Relaxed structures: Ti2FeCoSb2

In Ti2FeCoSb2, every Fe atom was replaced by Mn or Ru. Each began in the structure of Ti2FeCoSb2, and the atoms and the lattice relaxed within its symmetry.

Ti2FeCoSb2 (R3m), spin-polarized, relaxed in BEEF-vdW (VASP):
{"group": "R3m", "cell": {"a": 4.188, "c": 20.663}, "sites": [["Co", "3a", 0, 0, 0.3753], ["Fe", "3a", 0, 0, 0.8747], ["Sb", "3a", 0, 0, 0.2515], ["Sb", "3a", 0, 0, 0.7504], ["Ti", "3a", 0, 0, 0.0007], ["Ti", "3a", 0, 0, 0.5007]]}

Ti2MnCoSb2 (R3m), spin-polarized, relaxed in PBEsol (Quantum ESPRESSO):
{"group": "R3m", "cell": {"a": 4.163, "c": 20.547}, "sites": [["Co", "3a", 0, 0, 0.3759], ["Mn", "3a", 0, 0, 0.8752], ["Sb", "3a", 0, 0, 0.2516], ["Sb", "3a", 0, 0, 0.7502], ["Ti", "3a", 0, 0, 0.0032], ["Ti", "3a", 0, 0, 0.4972]]}

Ti2MnCoSb2 (R3m), spin-polarized, relaxed in BEEF-vdW (VASP):
{"group": "R3m", "cell": {"a": 4.237, "c": 20.851}, "sites": [["Co", "3a", 0, 0, 0.624], ["Mn", "3a", 0, 0, 0.1245], ["Sb", "3a", 0, 0, 0.2497], ["Sb", "3a", 0, 0, 0.7487], ["Ti", "3a", 0, 0, 0.5036], ["Ti", "3a", 0, 0, 0.9961]]}

Ti2RuCoSb2 (R3m), relaxed in PBEsol (Quantum ESPRESSO):
{"group": "R3m", "cell": {"a": 4.175, "c": 21.016}, "sites": [["Co", "3a", 0, 0, 0.625], ["Ru", "3a", 0, 0, 0.1263], ["Sb", "3a", 0, 0, 0.2522], ["Sb", "3a", 0, 0, 0.7439], ["Ti", "3a", 0, 0, 0.5031], ["Ti", "3a", 0, 0, 0.9961]]}

Ti2RuCoSb2 (R3m), relaxed in BEEF-vdW (VASP):
{"group": "R3m", "cell": {"a": 4.238, "c": 21.28}, "sites": [["Co", "3a", 0, 0, 0.625], ["Ru", "3a", 0, 0, 0.1261], ["Sb", "3a", 0, 0, 0.2521], ["Sb", "3a", 0, 0, 0.7441], ["Ti", "3a", 0, 0, 0.503], ["Ti", "3a", 0, 0, 0.9962]]}

Ti2RuCoSb2 (R3m), held on the lattice of Ti2FeCoSb2, relaxed in r2SCAN (VASP):
{"group": "R3m", "cell": {"a": 4.174, "c": 20.614}, "sites": [["Co", "3a", 0, 0, 0.3754], ["Ru", "3a", 0, 0, 0.8745], ["Sb", "3a", 0, 0, 0.2554], ["Sb", "3a", 0, 0, 0.7473], ["Ti", "3a", 0, 0, 0.004], ["Ti", "3a", 0, 0, 0.4967]]}

Ti2RuCoSb2 (R3m), held on the lattice of Ti2FeCoSb2, relaxed in PBEsol (Quantum ESPRESSO):
{"group": "R3m", "cell": {"a": 4.123, "c": 20.348}, "sites": [["Co", "3a", 0, 0, 0.3758], ["Ru", "3a", 0, 0, 0.8743], ["Sb", "3a", 0, 0, 0.2555], ["Sb", "3a", 0, 0, 0.747], ["Ti", "3a", 0, 0, 0.0041], ["Ti", "3a", 0, 0, 0.4967]]}

Ti2RuCoSb2 (R3m), held on the lattice of Ti2FeCoSb2, relaxed in BEEF-vdW (VASP):
{"group": "R3m", "cell": {"a": 4.188, "c": 20.661}, "sites": [["Co", "3a", 0, 0, 0.3757], ["Ru", "3a", 0, 0, 0.8744], ["Sb", "3a", 0, 0, 0.2554], ["Sb", "3a", 0, 0, 0.7471], ["Ti", "3a", 0, 0, 0.004], ["Ti", "3a", 0, 0, 0.4968]]}
